Relaxed structures from a DFT study of interstitial H near the interface of nitrided SiO2 on 4H-SiC(11-20)

They can include metastable forms and reference structures, such as a clean host or a free molecule. Learned potentials proposed many of the starting structures, and made any amorphous part.

A periodic cell (C68H5N12O60Si107, charge +1), relaxed in r2SCAN:
252
Lattice="10.6618 0 0 0 10.0772 0 0.2082 1.0451 27.3764" pbc="T T T"
Si 2.642 0.175 0.583
C 2.729 2.132 0.552
Si 0.955 2.881 0.621
Si 8.024 0.402 0.713
Si 9.955 5.386 0.669
Si 6.209 7.818 0.696
C 6.31 9.691 0.695
Si 6.272 2.855 0.768
N 0.881 4.645 0.849
Si 4.594 5.287 0.76
Si 0.947 7.843 0.778
N 7.857 2.152 0.905
N 6.217 4.608 0.891
N 4.632 7.039 0.901
N 10.025 7.136 0.906
N 1.015 9.603 0.856
C 0.045 2.124 2.125
C 8.94 4.67 2.12
C 7.22 7.173 2.146
C 3.624 9.662 2.121
Si 0.077 0.239 2.16
Si 5.383 0.268 2.187
C 5.351 2.15 2.237
Si 3.587 2.745 2.186
Si 8.914 2.778 2.167
C 3.587 4.645 2.21
Si 1.825 5.268 2.193
Si 7.17 5.284 2.187
Si 3.658 7.76 2.19
Si 8.991 7.803 2.173
C 8.968 9.701 2.155
C 1.882 7.155 2.254
Si 2.728 0.227 3.696
Si 8.072 0.255 3.726
C 2.696 2.12 3.718
C 8.067 2.155 3.745
Si 0.916 2.74 3.708
C 0.928 4.632 3.73
Si 4.502 5.267 3.746
Si 9.818 5.278 3.72
C 4.543 7.173 3.738
Si 0.946 7.818 3.748
Si 6.321 7.805 3.715
C 6.291 9.695 3.721
Si 6.274 2.769 3.753
C 6.289 4.663 3.752
C 9.844 7.185 3.765
C 0.946 9.688 3.752
Si 3.721 7.838 5.238
Si 0.049 0.254 5.279
Si 5.409 0.251 5.267
C 0.048 2.139 5.27
C 5.385 2.14 5.283
Si 3.604 2.743 5.267
Si 8.934 2.765 5.286
C 3.607 4.636 5.279
C 8.937 4.656 5.271
Si 1.819 5.192 5.256
Si 7.161 5.286 5.285
C 1.88 7.128 5.308
C 7.171 7.182 5.272
Si 8.934 7.811 5.282
C 3.619 9.697 5.255
C 8.941 9.695 5.277
H 2.312 7.025 6.325
C 2.713 2.135 6.814
C 8.046 2.145 6.827
Si 0.934 2.753 6.819
Si 6.268 2.767 6.824
C 0.936 4.648 6.816
C 6.271 4.657 6.823
Si 4.496 5.275 6.822
Si 9.819 5.275 6.818
C 4.497 7.183 6.815
C 9.798 7.176 6.826
Si 6.284 7.808 6.816
C 0.936 9.708 6.827
C 6.275 9.694 6.812
Si 2.726 10.322 6.817
Si 8.051 10.329 6.822
Si 0.832 7.866 6.908
C 1.821 7.187 8.346
C 5.376 2.146 8.353
C 10.708 2.144 8.36
Si 3.6 2.765 8.367
Si 8.928 2.765 8.373
C 3.599 4.659 8.356
C 8.933 4.654 8.358
Si 1.819 5.275 8.366
Si 7.156 5.286 8.365
C 7.156 7.181 8.351
Si 3.615 7.817 8.372
Si 8.921 7.808 8.379
C 3.605 9.699 8.358
C 8.936 9.695 8.362
Si 5.386 10.331 8.354
Si 10.707 10.337 8.391
C 2.707 2.145 9.911
C 8.037 2.144 9.911
Si 0.927 2.762 9.912
Si 6.26 2.771 9.897
C 0.931 4.652 9.896
C 6.266 4.66 9.897
Si 4.491 5.287 9.901
Si 9.814 5.281 9.907
C 4.498 7.185 9.9
C 9.83 7.178 9.892
Si 0.944 7.806 9.911
Si 6.276 7.81 9.894
C 0.941 9.694 9.925
C 6.271 9.697 9.881
Si 2.719 10.327 9.917
Si 8.048 10.328 9.91
C 10.699 2.137 11.443
C 5.376 2.156 11.424
C 8.917 4.648 11.447
C 3.612 4.665 11.434
Si 1.827 5.274 11.437
Si 7.144 5.293 11.444
C 1.843 7.181 11.416
C 7.169 7.19 11.416
Si 8.956 7.808 11.437
C 8.934 9.699 11.445
Si 5.393 10.332 11.421
Si 3.588 2.772 11.464
Si 8.914 2.754 11.47
Si 3.624 7.808 11.456
C 3.606 9.704 11.456
Si 10.711 10.318 11.488
C 8.014 2.134 13.043
C 2.662 2.152 13.041
Si 0.886 2.729 13.019
Si 6.246 2.779 12.987
C 0.925 4.633 12.977
C 6.26 4.668 13.016
Si 4.476 5.297 13.003
Si 9.837 5.29 12.966
C 4.546 7.18 13.013
C 9.881 7.178 12.96
Si 0.988 7.797 12.981
Si 6.312 7.805 12.982
C 6.287 9.7 12.954
Si 2.7 10.345 13.013
Si 8.064 10.306 13.02
C 0.946 9.684 13.079
N 2.009 7.112 14.237
N 10.569 2.01 14.326
N 5.219 2.148 14.258
N 3.486 4.632 14.311
N 7.317 7.144 14.276
Si 1.876 5.377 14.417
Si 8.929 7.824 14.447
N 9.006 9.586 14.35
Si 5.344 10.462 14.381
Si 8.986 2.773 14.546
Si 3.639 2.88 14.479
C 8.992 4.675 14.548
Si 7.234 5.384 14.473
Si 3.584 7.828 14.486
C 3.645 9.693 14.486
Si 10.595 10.335 14.574
H 3.136 10.048 15.393
O 6.352 10.118 15.582
O 0.912 5.159 15.73
H 8.403 2.274 15.81
O 6.45 4.926 15.806
O 9.639 7.115 15.75
Si 9.972 5.504 15.926
O 4.183 7.315 15.902
O 3.138 2.523 16
O 0.444 9.892 16.079
O 4.149 4.678 17.129
Si 5.732 5.044 17.235
Si 6.394 10.012 17.168
Si 3.33 3.317 17.425
O 9.528 5.051 17.412
Si 4.635 7.591 17.43
O 5.13 9.117 17.616
O 7.773 9.326 17.588
Si 0.531 9.967 17.719
O 6.411 1.409 17.775
O 5.838 6.562 17.764
O 0.38 1.44 18.114
O 1.893 3.571 18.087
O 6.405 3.994 18.252
O 1.958 9.436 18.266
O 4.218 2.498 18.513
O 3.417 7.328 18.455
O 10.08 9.133 18.566
Si 5.828 2.559 18.72
Si 0.933 2.651 19.013
Si 9.864 5.013 18.994
Si 8.527 9.272 19.011
O 0.426 6.035 19.314
Si 2.743 8.502 19.339
O 10.31 3.527 19.446
O 7.888 8.014 19.796
O 8.608 5.481 19.914
O 8.27 10.582 19.941
O 3.948 9.298 20.06
O 6.307 2.321 20.228
O 1.799 2.131 20.271
O 1.782 7.903 20.498
Si 0.658 6.778 20.739
Si 8.43 6.857 20.772
Si 7.21 1.194 20.963
O 9.899 7.39 21.237
Si 4.566 9.77 21.47
O 6.152 10.133 21.455
Si 2.351 1.813 21.739
O 3.753 1.033 21.832
O 1.043 5.7 21.894
O 7.462 6.623 22.038
O 8.058 1.949 22.125
O 1.191 0.94 22.474
O 4.302 8.582 22.539
O 2.639 3.152 22.613
O 9.687 4.105 22.639
O 7.005 4.21 22.941
Si 8.329 3.269 23.032
Si 0.187 5.142 23.154
Si 6.841 5.787 23.29
O 5.306 6.299 23.562
Si 4.947 7.878 23.835
O 10.188 6.353 23.972
O 6.4 8.531 24.053
Si 1.029 10.825 24.067
Si 2.316 3.376 24.18
O 1.204 4.527 24.245
O 10.139 10.712 24.434
O 1.896 9.562 24.549
O 8.591 2.786 24.568
O 7.691 5.979 24.67
O 1.662 2.04 24.818
O 8.898 8.255 25.045
O 7.566 10.521 25.029
O 3.606 3.736 25.075
Si 9.101 6.653 25.102
O 4.024 8.218 25.14
Si 8.903 1.332 25.185
Si 7.443 8.93 25.187
Si 2.865 9.162 25.771
Si 4.051 3.992 26.597
O 9.538 6.126 26.578
O 6.921 8.39 26.619
O 3.404 10.489 26.613
O 9.187 1.32 26.778
O 5.602 3.473 26.822
H 0.41 3.618 26.77
O 4.117 5.62 26.835
O 1.933 8.355 26.832
H 5.983 11.08 27.177

A periodic cell (C68H5N12O60Si107, charge +1), relaxed in r2SCAN:
252
Lattice="10.6618 0 0 0 10.0772 0 0.2082 1.0451 27.3764" pbc="T T T"
C 2.723 2.134 0.55
Si 2.631 0.175 0.575
Si 0.948 2.883 0.62
Si 8.018 0.403 0.711
Si 9.949 5.388 0.666
Si 6.201 7.819 0.69
C 6.303 9.692 0.69
Si 6.269 2.855 0.767
N 0.875 4.645 0.846
Si 4.589 5.286 0.758
Si 0.931 7.846 0.753
N 1.003 9.608 0.843
N 7.852 2.153 0.904
N 6.212 4.608 0.89
N 4.625 7.039 0.888
N 10.009 7.138 0.894
C 0.041 2.132 2.125
C 8.935 4.67 2.118
C 7.205 7.174 2.142
C 3.616 9.663 2.114
C 8.96 9.703 2.15
Si 0.071 0.244 2.155
Si 5.375 0.268 2.182
C 5.347 2.15 2.236
Si 3.582 2.747 2.184
Si 8.912 2.78 2.164
C 3.582 4.645 2.209
Si 1.818 5.275 2.189
Si 7.167 5.286 2.184
C 1.87 7.158 2.211
Si 3.639 7.759 2.166
Si 8.979 7.803 2.166
Si 2.711 0.232 3.684
Si 8.072 0.252 3.722
C 2.693 2.123 3.717
C 8.065 2.153 3.745
Si 0.915 2.755 3.711
C 0.935 4.649 3.741
Si 4.496 5.264 3.745
Si 9.819 5.283 3.717
C 4.53 7.172 3.727
C 9.821 7.185 3.747
Si 0.945 7.8 3.736
Si 6.309 7.805 3.709
C 0.935 9.691 3.733
C 6.286 9.694 3.718
Si 6.273 2.767 3.75
C 6.286 4.663 3.752
Si 3.606 7.854 5.147
Si 0.058 0.244 5.276
Si 5.401 0.25 5.256
C 0.051 2.137 5.272
C 5.383 2.137 5.283
Si 3.598 2.743 5.266
Si 8.938 2.761 5.283
C 3.608 4.638 5.285
C 8.939 4.654 5.271
Si 1.825 5.266 5.275
Si 7.164 5.277 5.282
C 1.851 7.18 5.278
C 7.153 7.178 5.276
Si 8.946 7.804 5.283
C 3.616 9.701 5.253
C 8.941 9.69 5.274
C 2.719 2.13 6.819
C 8.05 2.133 6.827
Si 6.276 2.748 6.823
Si 0.939 2.757 6.816
C 6.288 4.638 6.826
C 0.945 4.651 6.822
Si 4.517 5.195 6.831
Si 9.829 5.279 6.816
H 3.359 7.065 6.764
C 4.465 7.128 6.844
C 9.834 7.175 6.82
Si 0.942 7.81 6.823
Si 6.295 7.825 6.806
C 0.945 9.69 6.825
C 6.263 9.689 6.809
Si 2.717 10.317 6.816
Si 8.059 10.319 6.817
C 7.144 7.174 8.338
C 5.383 2.137 8.357
C 10.714 2.136 8.359
Si 3.603 2.748 8.374
Si 8.936 2.757 8.372
C 3.609 4.64 8.368
C 8.939 4.649 8.358
Si 1.828 5.27 8.369
Si 7.165 5.275 8.366
C 1.849 7.178 8.36
Si 8.942 7.8 8.356
C 3.612 9.696 8.367
C 8.94 9.686 8.358
Si 5.393 10.327 8.362
Si 10.718 10.32 8.376
Si 3.607 7.838 8.49
C 2.711 2.136 9.919
C 8.045 2.136 9.912
Si 0.929 2.754 9.911
Si 6.268 2.761 9.9
C 0.939 4.644 9.9
C 6.275 4.652 9.901
Si 4.501 5.27 9.913
Si 9.822 5.273 9.907
C 4.52 7.172 9.941
C 9.83 7.169 9.887
Si 0.945 7.797 9.905
Si 6.294 7.805 9.903
C 0.944 9.685 9.925
C 6.279 9.689 9.885
Si 2.716 10.323 9.93
Si 8.059 10.32 9.908
C 5.382 2.148 11.427
C 10.705 2.13 11.445
C 8.925 4.64 11.449
C 3.618 4.656 11.442
Si 1.831 5.266 11.441
Si 7.153 5.284 11.448
C 1.847 7.175 11.42
C 7.181 7.182 11.421
Si 8.966 7.8 11.437
C 8.941 9.691 11.445
Si 5.4 10.325 11.426
Si 8.921 2.746 11.472
Si 3.593 2.764 11.47
Si 3.627 7.801 11.485
C 3.611 9.696 11.465
Si 10.717 10.31 11.488
C 2.667 2.145 13.046
C 8.021 2.126 13.045
Si 0.891 2.722 13.022
Si 6.253 2.771 12.99
C 0.931 4.625 12.982
C 6.267 4.661 13.02
Si 4.482 5.289 13.012
Si 9.844 5.283 12.969
C 4.554 7.172 13.03
C 9.888 7.171 12.962
Si 0.993 7.79 12.986
Si 6.32 7.798 12.988
C 6.293 9.692 12.958
Si 2.705 10.339 13.022
Si 8.071 10.299 13.021
C 0.951 9.678 13.082
N 2.015 7.105 14.243
N 10.574 2.004 14.329
N 5.225 2.141 14.26
N 3.491 4.625 14.317
N 7.325 7.137 14.279
Si 1.882 5.37 14.422
Si 8.936 7.818 14.448
N 9.011 9.579 14.351
Si 5.35 10.455 14.386
Si 8.992 2.766 14.549
Si 3.645 2.873 14.484
Si 7.241 5.378 14.477
Si 3.588 7.822 14.5
C 3.651 9.687 14.494
C 8.998 4.668 14.551
Si 10.6 10.329 14.577
H 3.143 10.044 15.401
O 6.357 10.11 15.586
O 0.917 5.152 15.734
H 8.408 2.267 15.812
O 6.455 4.923 15.809
O 9.647 7.109 15.751
Si 9.978 5.497 15.93
O 4.183 7.311 15.916
O 3.145 2.516 16.005
O 0.447 9.887 16.082
O 4.155 4.675 17.13
Si 5.738 5.041 17.239
Si 6.401 10.008 17.172
Si 3.335 3.315 17.427
O 9.531 5.046 17.414
Si 4.641 7.588 17.443
O 5.139 9.113 17.624
O 7.781 9.327 17.589
Si 0.535 9.964 17.721
O 6.414 1.407 17.774
O 5.846 6.558 17.77
O 0.387 1.438 18.114
O 1.896 3.572 18.083
O 6.41 3.99 18.254
O 1.962 9.43 18.262
O 4.222 2.496 18.517
O 3.426 7.326 18.47
O 10.085 9.132 18.572
Si 5.832 2.556 18.723
Si 0.939 2.651 19.011
Si 9.867 5.011 18.997
Si 8.531 9.269 19.015
O 0.428 6.036 19.314
Si 2.745 8.503 19.344
O 10.316 3.525 19.447
O 7.888 8.009 19.793
O 8.611 5.477 19.915
O 8.27 10.577 19.945
O 3.946 9.308 20.061
O 6.31 2.317 20.23
O 1.813 2.134 20.264
O 1.78 7.907 20.5
Si 0.658 6.781 20.74
Si 8.429 6.854 20.773
Si 7.211 1.191 20.967
O 9.897 7.391 21.236
Si 4.563 9.771 21.475
O 6.149 10.134 21.46
Si 2.352 1.82 21.738
O 3.748 1.031 21.844
O 1.042 5.701 21.893
O 7.46 6.621 22.036
O 8.061 1.946 22.126
O 1.175 0.96 22.462
O 4.301 8.575 22.534
O 2.641 3.159 22.61
O 9.689 4.103 22.637
O 7.007 4.208 22.938
Si 8.332 3.268 23.031
Si 0.187 5.143 23.154
Si 6.838 5.784 23.289
O 5.303 6.295 23.559
Si 4.943 7.873 23.833
O 10.183 6.353 23.968
O 6.395 8.527 24.05
Si 1.026 10.833 24.056
Si 2.316 3.381 24.177
O 1.207 4.535 24.244
O 10.14 10.707 24.436
O 1.911 9.575 24.514
O 8.593 2.785 24.567
O 7.687 5.976 24.669
O 1.656 2.047 24.812
O 8.894 8.253 25.04
O 7.565 10.52 25.02
O 3.606 3.735 25.073
Si 9.098 6.651 25.101
O 4.017 8.214 25.135
Si 8.902 1.33 25.183
Si 7.44 8.929 25.182
Si 2.856 9.165 25.753
Si 4.046 3.991 26.597
O 9.534 6.121 26.574
O 6.919 8.392 26.615
O 3.395 10.486 26.606
O 9.179 1.318 26.775
O 5.597 3.473 26.822
H 0.406 3.616 26.768
O 4.112 5.619 26.833
O 1.895 8.366 26.79
H 5.974 11.082 27.173

A periodic cell (C68H5N12O60Si107, charge +1), relaxed in r2SCAN:
252
Lattice="10.6618 0 0 0 10.0772 0 0.2082 1.0451 27.3764" pbc="T T T"
Si 2.639 0.171 0.583
C 2.73 2.132 0.552
Si 0.956 2.882 0.624
Si 8.023 0.402 0.714
Si 9.958 5.388 0.669
Si 6.204 7.818 0.698
C 6.309 9.691 0.694
Si 6.275 2.855 0.767
Si 4.596 5.288 0.759
Si 0.941 7.844 0.761
N 1.01 9.606 0.848
N 7.859 2.152 0.905
N 0.882 4.644 0.853
N 6.219 4.607 0.889
N 4.631 7.038 0.904
N 10.016 7.138 0.897
C 0.048 2.13 2.128
C 8.944 4.67 2.119
C 7.21 7.174 2.147
C 3.623 9.661 2.121
Si 0.079 0.24 2.161
Si 5.381 0.265 2.187
C 5.353 2.148 2.236
Si 3.588 2.743 2.184
Si 8.919 2.779 2.164
C 3.589 4.641 2.208
Si 1.827 5.276 2.194
Si 7.175 5.288 2.181
C 1.879 7.156 2.218
Si 3.65 7.756 2.195
Si 8.985 7.802 2.171
C 8.967 9.703 2.152
Si 2.724 0.218 3.697
Si 8.074 0.249 3.723
C 2.7 2.118 3.716
C 8.069 2.152 3.744
Si 0.924 2.751 3.712
Si 6.278 2.766 3.747
Si 4.505 5.277 3.731
Si 9.834 5.286 3.714
C 9.836 7.186 3.747
Si 0.962 7.796 3.746
Si 6.304 7.802 3.72
C 0.943 9.688 3.737
C 6.29 9.693 3.722
C 0.948 4.646 3.752
C 6.294 4.663 3.75
C 4.522 7.176 3.76
Si 0.062 0.239 5.274
Si 5.4 0.239 5.261
C 0.052 2.133 5.27
C 5.387 2.135 5.281
Si 3.606 2.741 5.254
Si 8.941 2.758 5.279
C 3.618 4.636 5.281
C 8.953 4.65 5.265
Si 1.832 5.281 5.284
Si 7.193 5.289 5.261
C 1.846 7.173 5.291
C 7.18 7.181 5.272
Si 3.623 7.801 5.276
Si 8.955 7.805 5.277
C 3.618 9.687 5.26
C 8.947 9.691 5.274
Si 4.623 5.284 6.699
C 2.708 2.134 6.8
C 8.054 2.137 6.826
Si 0.928 2.748 6.812
Si 6.281 2.747 6.812
C 0.935 4.642 6.831
C 6.325 4.639 6.816
Si 9.815 5.285 6.812
C 4.514 7.166 6.823
C 9.834 7.177 6.822
Si 0.945 7.801 6.816
Si 6.296 7.811 6.81
C 0.946 9.687 6.827
C 6.278 9.696 6.811
Si 2.719 10.312 6.801
Si 8.061 10.321 6.815
H 3.29 5.541 7.798
C 5.369 2.157 8.348
Si 3.583 2.73 8.331
C 7.17 7.183 8.349
Si 5.388 10.327 8.347
C 10.71 2.136 8.36
Si 8.932 2.76 8.37
C 3.613 4.661 8.386
C 8.938 4.652 8.364
Si 1.663 5.283 8.413
Si 7.173 5.293 8.37
C 1.828 7.166 8.363
Si 3.617 7.814 8.37
Si 8.948 7.804 8.359
C 3.606 9.695 8.353
C 8.943 9.691 8.36
Si 10.718 10.318 8.372
C 8.036 2.144 9.91
C 2.71 2.156 9.9
Si 0.916 2.742 9.914
Si 6.259 2.771 9.896
C 0.904 4.633 9.941
C 6.269 4.662 9.899
Si 4.515 5.314 9.941
Si 9.791 5.283 9.923
C 4.506 7.196 9.907
C 9.834 7.177 9.896
Si 0.947 7.808 9.909
Si 6.29 7.816 9.89
C 0.945 9.694 9.925
C 6.274 9.702 9.879
Si 2.721 10.324 9.911
Si 8.055 10.326 9.903
C 10.697 2.132 11.448
C 5.377 2.158 11.423
C 3.612 4.667 11.44
C 1.844 7.183 11.422
C 7.171 7.192 11.419
Si 8.959 7.809 11.437
C 8.935 9.699 11.445
Si 5.396 10.333 11.419
Si 8.91 2.75 11.473
Si 3.59 2.773 11.462
C 8.91 4.646 11.46
Si 1.826 5.28 11.458
Si 7.143 5.296 11.453
Si 3.624 7.814 11.462
C 3.607 9.71 11.456
Si 10.712 10.313 11.488
C 8.013 2.134 13.046
C 2.662 2.155 13.037
Si 0.884 2.728 13.023
Si 6.245 2.779 12.989
C 0.924 4.633 12.989
C 6.257 4.67 13.021
Si 4.476 5.301 13.014
Si 9.835 5.292 12.975
C 4.546 7.183 13.017
C 9.882 7.179 12.964
Si 0.988 7.798 12.987
Si 6.313 7.808 12.984
C 6.287 9.701 12.954
Si 2.7 10.347 13.014
Si 8.065 10.306 13.021
C 0.946 9.685 13.082
N 2.009 7.113 14.244
N 10.568 2.011 14.329
N 5.218 2.149 14.257
N 3.483 4.634 14.316
N 7.317 7.146 14.278
Si 1.875 5.38 14.429
Si 8.929 7.826 14.45
N 9.006 9.587 14.351
Si 5.344 10.463 14.383
Si 3.638 2.881 14.48
Si 7.233 5.387 14.479
Si 3.584 7.831 14.491
C 3.645 9.697 14.487
Si 8.985 2.773 14.55
C 8.99 4.676 14.555
Si 10.595 10.335 14.578
H 3.136 10.052 15.393
O 6.353 10.118 15.582
O 0.909 5.162 15.739
H 8.401 2.273 15.812
O 6.446 4.929 15.809
O 9.637 7.117 15.754
Si 9.969 5.506 15.935
O 4.185 7.318 15.904
O 3.135 2.523 15.999
O 0.443 9.893 16.082
O 4.146 4.679 17.128
Si 5.729 5.046 17.24
Si 6.395 10.014 17.169
Si 3.328 3.318 17.425
O 9.522 5.052 17.417
Si 4.634 7.595 17.435
O 5.13 9.12 17.615
O 7.772 9.328 17.588
Si 0.53 9.969 17.723
O 6.411 1.413 17.77
O 5.836 6.564 17.768
O 0.378 1.443 18.115
O 1.89 3.573 18.082
O 6.402 3.995 18.254
O 1.958 9.44 18.267
O 4.217 2.496 18.51
O 3.414 7.332 18.455
O 10.079 9.135 18.567
Si 5.827 2.559 18.721
Si 0.933 2.654 19.014
Si 9.862 5.016 19.001
Si 8.525 9.271 19.013
O 0.423 6.039 19.314
Si 2.742 8.506 19.342
O 10.31 3.529 19.447
O 7.885 8.012 19.794
O 8.606 5.481 19.919
O 8.265 10.581 19.941
O 3.949 9.3 20.059
O 6.304 2.319 20.227
O 1.807 2.138 20.267
O 1.779 7.908 20.498
Si 0.656 6.783 20.74
Si 8.427 6.859 20.777
Si 7.208 1.194 20.966
O 9.896 7.396 21.235
Si 4.563 9.769 21.474
O 6.149 10.135 21.458
Si 2.35 1.82 21.74
O 3.746 1.031 21.834
O 1.04 5.703 21.892
O 7.461 6.625 22.041
O 8.059 1.95 22.122
O 1.178 0.957 22.466
O 4.303 8.577 22.537
O 2.643 3.157 22.612
O 9.69 4.103 22.638
O 7.009 4.211 22.94
Si 8.332 3.269 23.033
Si 0.187 5.144 23.155
Si 6.84 5.786 23.294
O 5.305 6.297 23.562
Si 4.945 7.875 23.836
O 10.183 6.354 23.968
O 6.398 8.528 24.052
Si 1.028 10.833 24.061
Si 2.318 3.382 24.18
O 1.21 4.537 24.242
O 10.141 10.707 24.436
O 1.915 9.576 24.52
O 8.594 2.783 24.566
O 7.69 5.976 24.673
O 1.656 2.049 24.814
O 8.895 8.253 25.047
O 7.566 10.519 25.024
O 3.608 3.736 25.075
Si 9.101 6.652 25.105
O 4.021 8.216 25.138
Si 8.904 1.328 25.185
Si 7.44 8.928 25.188
Si 2.86 9.166 25.759
Si 4.051 3.991 26.599
O 9.543 6.12 26.576
O 6.915 8.391 26.618
O 3.401 10.486 26.61
O 9.184 1.318 26.776
O 5.603 3.473 26.821
H 0.413 3.618 26.772
O 4.119 5.619 26.834
O 1.902 8.364 26.796
H 5.98 11.081 27.177
